Relaxed structures from a DFT study of these cases:
- N on O's site with added F near the interface of amorphous Al2O3 on amorphous InGaZnO4
- N on O's site near the interface of amorphous Al2O3 on amorphous InGaZnO4

They can include metastable forms and reference structures, such as a clean host or a free molecule. Learned potentials proposed many of the starting structures, and made any amorphous part.

A periodic cell (Al52Ga20In20NO157Zn20, charge +2, net moment 1 μB), relaxed in r2SCAN:
270
Lattice="11 0 0 0 11 0 0 0 25.6374" pbc="T T T"
O 7.531 9.492 0.243
Ga 8.303 3.716 0.297
O 0.295 9.911 0.26
In 2.525 3.892 0.471
Zn 6.945 0.28 0.721
Zn 3.548 0.531 0.699
O 5.704 7.178 0.706
Ga 5.771 5.288 1.02
In 9.39 9.108 1.005
O 8.967 5.307 1.077
In 3.576 7.498 1.089
O 5.873 3.232 1.171
In 10.945 6.136 1.156
O 1.396 7.702 1.159
O 3.88 5.282 1.414
Zn 10.925 2.899 1.615
O 3.357 9.802 1.647
O 0.397 0.982 1.744
O 3.095 2.199 1.678
O 9.021 2.642 1.661
Zn 1.46 9.613 1.86
O 0.935 4.443 2.153
O 5.898 0.404 2.454
O 9.556 7.592 2.506
O 8.77 10.617 2.453
Ga 5.844 2.245 2.653
O 6.346 5.455 2.884
Zn 8.432 5.84 2.897
Ga 10.348 0.301 3.067
O 4.18 7.538 3.126
Zn 4.301 4.834 3.307
Ga 2.82 2.037 3.464
O 0.375 9.731 3.524
In 4.256 9.798 3.536
Zn 8.861 2.874 3.566
O 0.851 6.691 3.718
O 4.551 2.873 3.906
O 7.1 2.315 4.022
O 9.733 4.571 4
Ga 0.879 4.828 4.015
Ga 10.599 8.02 3.979
In 7.335 10.853 4.09
O 2.953 0.382 4.204
In 6.035 7.135 4.234
Zn 2.654 7.126 4.261
O 6.071 9.205 4.294
O 1.56 3.002 4.391
O 10.046 1.403 4.516
O 2.931 5.219 4.608
O 8.006 6.736 4.959
Zn 1.597 10.223 5.032
O 2.921 8.831 5.112
Ga 5.636 2.336 5.476
O 8.701 9.998 5.46
Zn 0.223 2.614 5.722
O 6.368 0.7 5.825
O 10.554 8.06 5.798
In 9.095 5.085 5.91
O 0.522 4.891 6.022
O 5.017 6.814 6.06
O 6.33 4.018 6.235
In 2.702 4.035 6.327
In 9.732 0.402 6.532
O 4.094 2.332 6.553
In 8.566 8.181 6.568
O 0.816 10.727 6.738
N 7.547 3.896 6.813
Zn 0.363 6.635 6.873
In 3.887 8.313 6.904
Zn 2.763 0.905 7.128
O 9.828 2.481 7.089
O 1.538 2.511 7.231
O 4.1 10.369 7.341
Zn 5.429 5.566 7.409
O 9.363 6.353 7.575
O 1.778 7.735 7.637
In 6.313 10.788 7.665
O 6.967 8.744 7.767
O 3.899 4.525 7.985
Ga 0.842 9.348 7.989
O 8.378 0.337 8.157
In 8.067 2.479 8.457
Ga 4.361 2.729 8.52
O 6.037 1.895 8.591
O 10.15 9.092 8.683
In 0.195 3.057 8.816
O 4.294 8.252 9.009
O 3.341 1.163 9.117
Zn 8.394 5.576 9.159
O 6.216 5.866 9.176
Ga 3.893 10.169 9.275
O 2.002 9.755 9.408
O 10.942 1.11 9.532
O 9.273 3.879 9.508
Zn 2.31 7.544 9.593
In 6.37 8.143 9.699
O 5.716 10.387 9.784
O 1.636 3.928 9.999
Zn 1.663 0.553 10.11
In 9.357 10.944 10.062
Ga 10.031 7.944 10.192
O 4.534 3.417 10.341
O 8.32 7.173 10.301
Ga 4.844 5.249 10.376
O 0.522 6.925 10.371
Zn 6.072 1.286 10.52
O 8.043 1.534 10.543
O 3.36 6.396 10.692
Ga 2.863 3.052 11.171
O 9.804 9.396 11.357
In 1.141 5.315 11.621
O 2.178 1.446 11.686
In 9.124 2.804 11.8
O 3.436 9.36 11.778
O 5.952 8.496 11.941
O 5.54 5.938 11.99
Ga 4.287 7.513 11.951
Zn 7.618 6.338 12.086
O 5.218 1.225 12.208
O 10.909 3.659 12.249
O 8.133 4.556 12.393
Zn 5.02 10.334 12.42
O 2.839 4.3 12.493
O 10.102 1.023 12.735
Ga 0.927 1.264 13.015
Ga 9.844 9.002 13.174
O 8.347 7.799 13.266
Ga 2.319 9.109 13.283
Zn 4.343 4.924 13.444
O 0.576 8.28 13.409
O 3.306 7.348 13.465
O 0.518 5.627 13.631
Ga 5.923 2.045 13.66
O 7.788 2.187 13.7
Ga 6.727 8.468 13.803
O 1.563 10.752 13.851
O 5.872 3.851 13.976
Al 0.042 3.994 14.07
Al 7.74 4.077 14.053
O 6.258 10.216 14.057
O 0.976 2.507 14.316
Al 0.638 6.995 14.655
O 9.527 9.96 14.681
In 9.311 1.081 14.8
O 9.415 3.775 14.841
O 7.479 5.609 15.017
O 3.157 9.251 15.054
O 5.748 7.629 15.215
O 5.316 1.47 15.347
O 4.149 5.713 15.33
Al 3.671 7.527 15.306
Al 1.983 10.458 15.596
O 2 6.787 15.701
O 10.23 7.261 15.658
Al 6.179 10.954 15.669
O 3.08 3.421 15.805
Al 5.845 5.717 15.828
O 0.667 4.277 16.042
Al 1.418 2.529 16.065
Al 2.459 5.065 16.07
Al 8.655 6.515 16.051
O 7.813 0.348 16.214
Al 9.866 8.996 16.183
O 2.271 1.009 16.285
O 0.545 9.667 16.345
Al 4.604 2.781 16.394
O 8.189 8.264 16.356
O 10.546 1.88 16.471
Al 9.819 3.578 16.669
O 5.765 4.115 16.747
O 5.545 9.766 16.793
Al 6.527 8.238 16.939
O 8.084 2.819 17.25
O 8.931 5.153 17.184
O 3.965 7.682 17.283
O 6.654 6.407 17.364
Al 7.285 4.332 17.622
O 2.776 10.195 17.707
Al 7.899 1.164 17.78
O 2.522 5.228 17.84
O 4.317 1.959 17.915
Al 4.219 9.32 17.86
O 1.553 2.591 18.043
Al 2.661 1.073 18.128
Al 1.044 9.607 18.051
Al 2.745 6.889 18.331
O 10.171 9.106 18.442
O 10.334 3.525 18.492
Al 10.897 1.794 18.627
Al 1.169 4.312 18.639
O 1.386 7.972 18.563
O 6.49 0.545 18.655
O 9.331 0.816 18.746
O 6.745 8.514 18.72
O 0.88 0.207 18.822
O 0.133 5.76 18.886
Al 7.211 6.798 19.148
Al 9.468 5.062 19.199
Al 10.707 7.452 19.247
O 7.469 4.761 19.329
O 8.954 6.854 19.311
Al 5.127 1.538 19.467
O 4.566 9.36 19.649
Al 9.49 10.293 19.622
Al 6.394 9.986 19.796
O 3.354 0.92 19.884
O 3.468 6.749 19.942
O 1.895 4.244 20.34
O 0.457 1.918 20.439
O 5.961 6.409 20.363
O 5.988 2.823 20.463
O 8.012 10.171 20.507
Al 0.985 0.202 20.706
Al 4.85 7.78 20.746
Al 6.162 4.642 20.785
O 5.58 0.372 20.89
O 9.768 4.728 20.931
O 2.097 9.775 20.861
Al 3.777 10.51 20.944
O 0.109 7.502 20.985
Al 2.955 5.485 21.057
O 10.466 10.341 21.054
Al 1.305 3.002 21.47
O 6.202 8.795 21.487
O 4.385 4.599 21.661
Al 6.593 1.676 21.819
Al 0.051 5.801 21.791
Al 1.676 8.177 21.761
O 3.615 8.21 22.025
O 1.814 6.281 22.147
Al 7.605 9.625 22.138
O 8.267 2.342 22.248
O 7.203 4.859 22.299
Al 8.886 4.183 22.377
O 0.996 0.471 22.535
O 2.692 2.465 22.517
O 0.418 3.966 22.624
O 3.879 10.937 22.771
Al 4.142 3.383 22.928
Al 10.621 10.231 22.852
O 7.006 0.111 23.031
O 9.073 9.081 22.997
O 5.606 2.398 23.145
O 9.8 5.938 23.097
Al 2.471 0.852 23.307
O 0.784 8.857 23.28
Al 4.145 7.899 23.647
Al 6.604 5.766 23.697
O 5.042 6.438 23.693
Al 9.289 7.462 23.76
Al 5.36 10.824 23.757
Al 8.691 1.692 23.859
O 10.005 0.522 24.201
O 9.316 3.527 24.215
O 7.592 7.171 24.218
Al 0.093 3.951 24.315
O 5.342 9.121 24.278
O 4.062 3.486 24.709
O 2.834 8.025 24.797
O 2.157 0.546 24.98
Al 5.708 2.622 25.025
Al 1.049 8.389 25.013
O 6.718 4.61 25.086
O 7.506 1.951 25.186
O 1.006 5.16 25.203
O 10.278 7.664 25.233
Al 6.542 8.214 25.211
O 5.202 0.798 25.264
O 0.593 2.593 25.35
Al 0.445 0.746 25.497

A periodic cell (Al52Ga20In20NO157Zn20, charge +2, net moment 1 μB), relaxed in r2SCAN:
270
Lattice="11 0 0 0 11 0 0 0 25.6374" pbc="T T T"
O 7.557 9.484 0.244
Ga 8.318 3.705 0.301
O 0.306 9.902 0.266
In 2.554 3.886 0.469
Zn 6.958 0.27 0.694
Zn 3.576 0.524 0.707
O 5.724 7.174 0.694
Ga 5.803 5.289 1.001
In 9.407 9.088 1.027
O 8.966 5.286 1.114
In 3.591 7.488 1.075
O 5.925 3.218 1.167
In 10.942 6.132 1.175
O 1.407 7.688 1.154
O 3.909 5.278 1.385
O 9.088 2.596 1.601
Zn 10.986 2.879 1.629
O 3.374 9.8 1.641
O 3.162 2.203 1.685
O 0.45 0.966 1.753
Zn 1.486 9.596 1.859
O 0.93 4.45 2.174
O 5.908 0.36 2.424
O 9.575 7.568 2.538
O 8.817 10.602 2.46
Ga 5.868 2.2 2.635
O 6.353 5.443 2.872
Zn 8.456 5.801 2.958
Ga 10.399 0.277 3.071
O 4.203 7.571 3.095
Zn 4.395 4.779 3.262
Ga 2.918 2.016 3.477
Zn 8.902 2.843 3.485
O 0.413 9.708 3.529
In 4.293 9.796 3.527
O 0.9 6.699 3.728
O 4.647 2.864 3.919
O 7.173 2.229 3.957
Ga 1.078 4.842 4.004
Ga 10.634 8.005 3.998
O 9.597 4.519 4.12
In 7.364 10.825 4.078
O 3.008 0.362 4.218
In 6.011 7.132 4.219
Zn 2.714 7.125 4.261
O 6.092 9.193 4.309
O 1.637 2.965 4.357
O 10.1 1.395 4.511
O 3.013 5.201 4.513
O 7.92 6.672 5.001
Zn 1.645 10.21 5.028
O 2.966 8.812 5.135
Ga 5.861 2.415 5.512
O 8.714 9.961 5.464
Zn 0.167 2.753 5.642
O 6.419 0.689 5.804
O 10.564 8.037 5.818
O 0.737 4.818 5.947
In 8.633 4.806 5.933
O 5.003 6.717 6.036
In 2.744 3.977 6.257
O 6.817 3.803 6.409
In 9.731 0.447 6.463
O 4.195 2.328 6.514
In 8.567 8.112 6.558
O 0.768 10.693 6.684
Zn 0.307 6.493 6.762
O 9.6 2.752 6.918
In 3.894 8.215 6.929
Zn 2.817 0.901 7.052
O 1.482 2.423 7.136
Zn 5.543 5.266 7.165
O 4.116 10.336 7.299
O 9.364 6.134 7.408
O 1.745 7.647 7.585
In 6.331 10.764 7.615
O 6.994 8.727 7.803
O 3.891 4.509 7.9
Ga 0.783 9.253 7.855
O 8.396 0.424 8.081
In 8.01 2.556 8.411
Ga 4.393 2.754 8.456
O 6.062 1.893 8.566
O 10.095 9.041 8.6
In 0.213 3.045 8.729
N 6.642 5.404 8.761
O 4.271 8.261 9.035
O 3.32 1.162 9.092
Zn 8.591 5.557 9.138
Ga 3.868 10.18 9.204
O 1.962 9.707 9.304
O 10.915 1.087 9.386
O 9.351 3.789 9.513
Zn 2.242 7.578 9.55
O 5.961 5.965 9.805
In 6.341 8.241 9.76
O 5.698 10.415 9.754
Zn 1.588 0.467 10.027
O 1.656 3.846 9.965
In 9.321 10.963 9.975
Ga 9.993 7.954 10.145
O 4.536 3.33 10.287
O 0.438 6.876 10.29
O 8.299 7.181 10.268
Zn 6.058 1.306 10.513
O 8.025 1.537 10.524
Ga 4.466 5.11 10.835
O 3.151 6.484 10.815
Ga 2.857 2.853 11.051
O 9.79 9.429 11.288
In 1.203 5.314 11.539
O 2.092 1.329 11.642
In 9.11 2.848 11.751
O 3.376 9.406 11.836
O 5.882 8.508 11.947
Zn 7.453 6.313 12.001
Ga 4.184 7.569 12.041
O 5.199 1.242 12.213
O 10.855 3.791 12.206
O 3.084 4.274 12.226
O 8.015 4.546 12.344
O 5.338 5.981 12.264
Zn 4.966 10.364 12.449
O 10.091 1.104 12.722
Ga 0.904 1.252 13.042
Ga 9.785 8.949 13.082
O 8.277 7.781 13.191
O 0.532 8.272 13.345
Ga 2.261 9.164 13.335
Zn 4.249 4.844 13.642
O 0.82 5.572 13.625
O 3.19 7.415 13.55
Ga 5.922 2.029 13.679
O 7.783 2.208 13.718
Ga 6.685 8.464 13.794
O 1.477 10.764 13.94
O 5.842 3.819 14.025
Al 0.051 4.036 14.014
Al 7.706 4.101 14.038
O 6.231 10.222 14.064
O 1.06 2.596 14.235
Al 0.696 6.989 14.586
O 9.483 9.95 14.565
In 9.274 1.068 14.765
O 9.423 3.905 14.783
O 7.427 5.622 15.014
O 3.132 9.304 15.106
O 5.735 7.658 15.239
O 5.302 1.47 15.37
O 4.108 5.76 15.389
Al 3.621 7.574 15.365
O 10.208 7.236 15.492
Al 1.948 10.47 15.689
Al 6.162 10.954 15.683
O 3.075 3.464 15.788
O 1.95 6.837 15.779
Al 5.82 5.766 15.869
Al 1.393 2.556 16.026
Al 8.663 6.493 15.993
Al 9.85 8.971 16.01
O 0.652 4.294 16.058
Al 2.409 5.098 16.103
O 7.814 0.322 16.209
O 2.246 1.051 16.293
O 10.525 1.916 16.335
O 8.22 8.247 16.349
Al 4.595 2.805 16.402
O 0.459 9.676 16.383
Al 9.82 3.604 16.627
O 5.746 4.146 16.771
O 5.535 9.776 16.816
Al 6.552 8.265 16.955
O 8.079 2.824 17.193
O 8.923 5.172 17.165
O 3.942 7.702 17.301
O 6.638 6.441 17.386
Al 7.29 4.334 17.612
O 2.716 10.201 17.68
Al 7.908 1.175 17.762
O 4.29 1.98 17.92
O 2.513 5.235 17.865
Al 4.18 9.345 17.858
Al 2.629 1.097 18.138
O 1.518 2.607 18.052
Al 0.967 9.605 18.104
Al 2.729 6.901 18.349
O 10.304 3.526 18.478
O 6.492 0.573 18.643
O 1.377 7.976 18.593
O 10.195 9.116 18.605
O 9.338 0.843 18.744
Al 10.896 1.827 18.709
Al 1.157 4.328 18.655
O 6.785 8.545 18.729
O 0.874 0.235 18.85
O 0.12 5.764 18.903
Al 9.459 5.06 19.221
Al 7.217 6.819 19.152
O 7.48 4.748 19.322
Al 10.696 7.459 19.302
O 8.95 6.844 19.352
Al 5.121 1.549 19.463
O 4.561 9.37 19.637
Al 9.485 10.336 19.672
Al 6.394 10.006 19.795
O 3.343 0.92 19.882
O 3.474 6.756 19.95
O 1.899 4.255 20.351
O 5.967 6.412 20.356
O 0.458 1.94 20.482
O 5.994 2.824 20.46
O 7.997 10.229 20.531
Al 0.989 0.215 20.74
Al 4.856 7.787 20.741
Al 6.171 4.642 20.776
O 5.571 0.379 20.88
O 9.792 4.707 20.948
O 2.088 9.778 20.87
Al 3.774 10.511 20.946
O 0.113 7.489 21.031
Al 2.969 5.492 21.065
O 10.452 10.399 21.105
Al 1.332 3.019 21.495
O 6.21 8.8 21.473
O 4.399 4.599 21.655
Al 6.605 1.671 21.815
Al 0.072 5.788 21.822
Al 1.682 8.179 21.78
O 3.628 8.229 22.023
Al 7.608 9.629 22.144
O 1.841 6.287 22.167
O 8.279 2.34 22.25
O 7.212 4.862 22.289
Al 8.889 4.183 22.385
O 2.718 2.467 22.523
O 1.02 0.479 22.562
O 0.463 3.99 22.649
O 3.889 10.938 22.77
Al 4.167 3.388 22.927
Al 10.629 10.243 22.885
O 7.004 0.11 23.028
O 9.076 9.082 23.005
O 5.625 2.403 23.14
O 9.802 5.929 23.11
Al 2.496 0.86 23.325
O 0.788 8.861 23.296
Al 4.157 7.899 23.643
Al 6.611 5.767 23.687
O 5.047 6.433 23.676
Al 9.297 7.461 23.762
Al 5.367 10.82 23.755
Al 8.715 1.696 23.86
O 10.021 0.523 24.216
O 9.339 3.52 24.215
O 7.599 7.17 24.208
Al 0.113 3.947 24.334
O 5.357 9.117 24.274
O 4.086 3.484 24.707
O 2.845 8.022 24.792
O 2.183 0.538 24.994
Al 5.731 2.619 25.019
Al 1.058 8.379 25.022
O 6.738 4.607 25.07
O 7.521 1.943 25.174
O 1.015 5.155 25.229
O 10.28 7.655 25.242
Al 6.561 8.215 25.209
O 5.216 0.798 25.255
O 0.633 2.586 25.354
Al 0.471 0.735 25.509

A periodic cell (Al52Ga20In20NO157Zn20, charge +3), relaxed in r2SCAN:
270
Lattice="11 0 0 0 11 0 0 0 25.6374" pbc="T T T"
Ga 8.302 3.652 0.256
O 7.563 9.447 0.288
O 0.275 9.886 0.285
In 2.534 3.861 0.472
Zn 6.881 0.21 0.689
Zn 3.541 0.496 0.656
O 5.702 7.154 0.701
Ga 5.761 5.257 0.978
O 8.973 5.266 0.956
In 10.94 6.108 1.078
In 3.549 7.477 1.109
In 9.407 9.054 1.102
O 5.9 3.156 1.198
O 1.385 7.676 1.153
O 3.89 5.253 1.433
O 3.129 2.171 1.644
O 9.022 2.595 1.607
O 3.35 9.782 1.585
Zn 10.931 2.837 1.681
O 0.379 0.921 1.77
Zn 1.473 9.599 1.879
O 0.86 4.454 2.174
O 5.842 0.251 2.41
O 9.677 7.442 2.523
Ga 5.833 2.078 2.636
O 8.811 10.416 2.693
O 6.383 5.428 2.826
Zn 8.475 5.693 2.777
O 4.247 7.662 3.095
Ga 10.397 0.22 3.159
Zn 4.446 4.692 3.281
Ga 2.872 1.96 3.425
In 4.347 9.861 3.435
Zn 8.813 2.759 3.499
O 0.472 9.666 3.585
O 1.153 6.719 3.833
O 4.62 2.772 3.918
O 7.102 2.037 4.015
Ga 1.198 4.849 3.959
In 6.107 7.214 4.008
Ga 10.772 7.906 3.966
O 9.304 4.514 4.105
O 2.998 0.321 4.165
O 1.617 2.914 4.309
O 9.997 1.444 4.43
In 7.497 10.871 4.431
O 3.085 5.115 4.563
Zn 2.967 7.101 4.57
O 6.034 9.283 4.594
O 7.876 6.885 5.042
Zn 1.715 10.16 5.092
O 3.147 8.881 5.276
Ga 5.785 2.339 5.533
Zn 10.983 2.626 5.591
O 0.598 4.641 5.818
In 8.348 4.988 5.833
O 4.988 6.766 5.766
O 10.533 7.893 5.762
O 8.859 10.151 5.86
O 6.396 0.701 6.101
In 2.598 3.79 6.169
O 6.578 3.918 6.228
O 4.149 2.363 6.585
In 8.624 8.202 6.604
In 4.794 8.682 6.564
Zn 0.14 6.282 6.676
Zn 5.275 5.248 6.804
O 0.962 10.472 6.845
O 1.39 2.262 7.046
O 9.628 2.404 7.157
In 9.927 0.212 7.291
Zn 2.717 0.774 7.307
O 9.229 6.026 7.431
O 6.776 8.759 7.594
O 1.552 7.171 7.651
O 4.129 10.414 7.681
O 3.705 4.677 7.833
Ga 0.944 8.879 7.868
In 6.293 10.927 8.045
Ga 4.329 2.869 8.421
O 10.119 8.909 8.402
In 8.018 2.639 8.549
O 6.465 5.641 8.543
O 8.286 0.342 8.672
O 5.984 1.979 8.707
In 0.29 2.891 8.72
Zn 2.909 6.372 8.741
O 4.328 7.824 8.679
N 7.366 4.907 8.947
O 3.072 1.661 9.193
O 10.869 0.88 9.326
O 1.928 9.565 9.318
Zn 9.254 5.607 9.394
Ga 3.767 9.51 9.402
In 6.292 7.913 9.527
O 9.596 3.691 9.643
O 1.614 4.005 9.897
O 5.558 9.976 9.939
Zn 1.596 0.287 10.01
Ga 9.859 8.159 10.084
O 4.589 3.509 10.245
O 8.148 7.383 10.21
O 10.695 6.555 10.355
In 9.264 0.357 10.618
Zn 5.913 2.028 10.709
O 2.96 6.402 10.74
O 7.849 1.935 10.752
Ga 2.757 2.815 10.802
Ga 4.269 5.083 11.115
O 5.561 6.369 11.221
O 9.829 9.502 11.348
O 1.931 1.365 11.533
In 1.106 5.431 11.495
O 3.417 9.381 11.571
In 9.139 3.186 11.766
Ga 4.261 7.657 11.93
Zn 7.616 6.581 11.98
Zn 5.238 10.375 12.013
O 3.099 4.139 12.246
O 5.188 1.242 12.262
O 10.945 3.837 12.282
O 5.87 8.58 12.319
O 7.995 4.782 12.403
O 10.023 1.147 12.55
Ga 0.855 1.29 12.986
Ga 9.849 8.972 13.149
Ga 2.341 9.197 13.207
O 8.327 7.874 13.307
O 0.601 8.305 13.296
O 3.282 7.455 13.431
O 0.9 5.635 13.628
Ga 5.983 1.963 13.737
O 7.816 2.322 13.82
O 5.781 3.82 13.807
O 1.517 10.793 13.819
Zn 3.901 4.247 13.978
Al 7.656 4.195 14.046
Ga 6.737 8.638 13.961
Al 0.099 4.12 14.084
O 1.004 2.579 14.237
O 6.497 10.434 14.183
Al 0.724 7.066 14.574
O 9.57 10.018 14.62
In 9.222 1.081 14.803
O 9.427 4.074 14.791
O 7.359 5.67 15.034
O 3.161 9.342 15.002
O 4.087 5.784 15.325
Al 3.661 7.619 15.292
O 5.712 7.719 15.306
O 5.364 1.542 15.458
O 10.239 7.309 15.488
Al 1.974 10.507 15.586
O 3.12 3.503 15.698
O 1.983 6.919 15.749
Al 6.239 0.03 15.806
Al 5.767 5.85 15.882
Al 8.689 6.529 15.916
Al 1.328 2.557 16.029
O 0.704 4.338 15.994
Al 2.4 5.18 16.094
Al 9.867 9.029 16.12
O 7.891 0.372 16.337
O 2.241 1.082 16.252
O 10.482 1.992 16.308
O 8.202 8.264 16.319
O 0.529 9.71 16.331
Al 4.611 2.836 16.462
Al 9.749 3.661 16.632
O 5.724 4.199 16.733
O 5.557 9.812 16.853
Al 6.552 8.28 16.99
O 8.047 2.922 17.217
O 8.918 5.255 17.154
O 3.94 7.734 17.292
O 6.599 6.448 17.431
Al 7.258 4.464 17.604
O 2.754 10.249 17.66
Al 7.909 1.284 17.843
O 2.513 5.268 17.845
Al 4.193 9.366 17.867
O 4.247 2.044 17.955
O 1.507 2.643 18.005
Al 1.015 9.649 18.047
Al 2.615 1.112 18.128
Al 2.734 6.94 18.349
O 10.307 3.574 18.455
O 10.167 9.159 18.456
O 6.469 0.641 18.65
O 1.376 8.023 18.573
Al 10.896 1.874 18.727
Al 1.156 4.365 18.655
O 6.795 8.57 18.748
O 0.879 0.267 18.811
O 9.346 0.913 18.785
O 0.121 5.805 18.869
Al 9.457 5.109 19.219
Al 7.22 6.848 19.192
O 7.482 4.804 19.329
Al 10.703 7.497 19.274
O 8.959 6.896 19.363
Al 5.093 1.587 19.487
O 4.56 9.392 19.643
Al 9.482 10.351 19.625
Al 6.385 10.035 19.807
O 3.323 0.938 19.884
O 3.467 6.776 19.948
O 1.897 4.271 20.338
O 5.964 6.441 20.388
O 0.473 1.956 20.462
O 5.982 2.859 20.457
O 8.003 10.255 20.509
Al 0.998 0.22 20.713
Al 6.163 4.668 20.795
Al 4.849 7.81 20.757
O 5.56 0.408 20.884
O 9.796 4.727 20.931
O 2.096 9.783 20.852
Al 3.767 10.529 20.947
O 0.125 7.511 21.002
O 10.471 10.368 21.046
Al 2.963 5.51 21.069
Al 1.331 3.033 21.492
O 6.205 8.842 21.467
O 4.386 4.613 21.662
Al 6.593 1.701 21.81
Al 0.061 5.811 21.82
Al 1.684 8.192 21.779
O 3.624 8.228 22.038
Al 7.619 9.647 22.128
O 8.271 2.336 22.217
O 1.826 6.294 22.165
O 7.215 4.86 22.294
Al 8.898 4.18 22.376
O 1.004 0.488 22.522
O 2.707 2.475 22.525
O 0.436 3.98 22.64
O 3.875 10.941 22.765
Al 4.154 3.4 22.938
Al 10.627 10.239 22.852
O 7.016 0.122 23.024
O 9.075 9.075 22.975
O 5.611 2.411 23.137
O 9.791 5.941 23.095
Al 2.47 0.859 23.313
O 0.793 8.877 23.288
Al 6.604 5.751 23.697
O 5.042 6.426 23.685
Al 4.148 7.89 23.663
Al 5.364 10.811 23.733
Al 8.678 1.652 23.825
Al 9.279 7.464 23.762
O 10.006 0.503 24.183
O 9.321 3.493 24.181
O 7.589 7.155 24.22
Al 0.097 3.898 24.329
O 5.364 9.113 24.274
O 4.072 3.478 24.717
O 2.832 8.011 24.801
O 2.13 0.522 24.97
Al 5.716 2.606 25.025
Al 1.047 8.395 25.022
O 6.687 4.56 25.067
O 5.196 0.782 25.233
O 7.501 1.915 25.156
O 1.036 5.111 25.19
O 10.273 7.662 25.228
Al 6.553 8.198 25.221
O 0.581 2.561 25.388
Al 0.426 0.714 25.524
